Relaxed crystal structures

Mg3SiB4 (P-6m2), relaxed in r2SCAN:
{"group": "P-6m2", "cell": {"a": 3.088, "c": 11.206}, "sites": [["Mg", "1a", 0, 0, 0], ["Mg", "2g", 0, 0, 0.3053], ["B", "2h", "1/3", "2/3", 0.1555], ["B", "2i", "2/3", "1/3", 0.1563], ["Si", "1d", "1/3", "2/3", 0.5]]}

Ti4SiN3 (P63/mmc), relaxed in r2SCAN:
{"group": "P6_3/mmc", "cell": {"a": 2.99, "c": 22.505}, "sites": [["Ti", "4f", "1/3", "2/3", 0.0552], ["Ti", "4e", 0, 0, 0.1604], ["Si", "2c", "1/3", "2/3", 0.25], ["N", "2a", 0, 0, 0], ["N", "4f", "2/3", "1/3", 0.1088]]}

Ti4SiC3 (P63/mmc), relaxed in r2SCAN:
{"group": "P6_3/mmc", "cell": {"a": 3.071, "c": 22.621}, "sites": [["Ti", "4f", "1/3", "2/3", 0.0534], ["Ti", "4e", 0, 0, 0.1603], ["Si", "2c", "1/3", "2/3", 0.25], ["C", "2a", 0, 0, 0], ["C", "4f", "2/3", "1/3", 0.112]]}

Cr3SiB4 (Pmmm), relaxed in r2SCAN:
{"group": "Pmmm", "cell": {"a": 2.927, "b": 2.947, "c": 7.747}, "sites": [["Cr", "1a", 0, 0, 0], ["Cr", "2s", 0.5, 0, 0.3144], ["B", "2t", 0.5, 0.5, 0.1111], ["B", "2r", 0, 0.5, 0.2287], ["Si", "1g", 0, 0.5, 0.5]]}

V3SiB4 (Pmmm), relaxed in PBEsol:
{"group": "Pmmm", "cell": {"a": 2.962, "b": 3.026, "c": 7.803}, "sites": [["V", "1a", 0, 0, 0], ["V", "2s", 0.5, 0, 0.3151], ["B", "2t", 0.5, 0.5, 0.1112], ["B", "2r", 0, 0.5, 0.2264], ["Si", "1g", 0, 0.5, 0.5]]}

V4SiC3 (P63/mmc), relaxed in r2SCAN:
{"group": "P6_3/mmc", "cell": {"a": 2.925, "c": 21.752}, "sites": [["V", "4f", "1/3", "2/3", 0.0562], ["V", "4e", 0, 0, 0.1608], ["Si", "2c", "1/3", "2/3", 0.25], ["C", "2a", 0, 0, 0], ["C", "4f", "2/3", "1/3", 0.1116]]}

SiB4As3 (P-43m), relaxed in r2SCAN:
{"group": "P-43m", "cell": {"a": 4.757}, "sites": [["Si", "1a", 0, 0, 0], ["As", "3c", 0, 0.5, 0.5], ["B", "4e", 0.2471, 0.2471, 0.2471]]}

Ti3SiB4 (P-6m2), relaxed in PBEsol:
{"group": "P-6m2", "cell": {"a": 3, "c": 10.358}, "sites": [["Ti", "1a", 0, 0, 0], ["Ti", "2g", 0, 0, 0.3053], ["B", "2h", "1/3", "2/3", 0.1551], ["B", "2i", "2/3", "1/3", 0.1563], ["Si", "1d", "1/3", "2/3", 0.5]]}

Ti4SiN3 (R-3m), relaxed in r2SCAN:
{"group": "R-3m", "cell": {"a": 2.988, "c": 67.514}, "sites": [["Ti", "6c", 0, 0, 0.351], ["Ti", "6c", 0, 0, 0.0546], ["Ti", "6c", 0, 0, 0.2436], ["Ti", "6c", 0, 0, 0.1842], ["Si", "6c", 0, 0, 0.1196], ["N", "3a", 0, 0, 0], ["N", "3b", 0, 0, 0.5], ["N", "6c", 0, 0, 0.2971], ["N", "6c", 0, 0, 0.4057]]}

Ti4SiC3 (R-3m), relaxed in r2SCAN:
{"group": "R-3m", "cell": {"a": 3.065, "c": 68.027}, "sites": [["Ti", "6c", 0, 0, 0.3514], ["Ti", "6c", 0, 0, 0.0542], ["Ti", "6c", 0, 0, 0.2433], ["Ti", "6c", 0, 0, 0.1837], ["Si", "6c", 0, 0, 0.1197], ["C", "3a", 0, 0, 0], ["C", "3b", 0, 0, 0.5], ["C", "6c", 0, 0, 0.2966], ["C", "6c", 0, 0, 0.4072]]}

Ti4SiN3 (P-3m1), relaxed in r2SCAN:
{"group": "P-3m1", "cell": {"a": 2.979, "c": 22.673}, "sites": [["Ti", "1a", 0, 0, 0], ["Ti", "1b", 0, 0, 0.5], ["Ti", "2d", "1/3", "2/3", 0.1078], ["Ti", "2d", "2/3", "1/3", 0.217], ["Ti", "2c", 0, 0, 0.3224], ["Si", "2d", "2/3", "1/3", 0.412], ["N", "2d", "2/3", "1/3", 0.054], ["N", "2c", 0, 0, 0.1625], ["N", "2d", "1/3", "2/3", 0.2706]]}
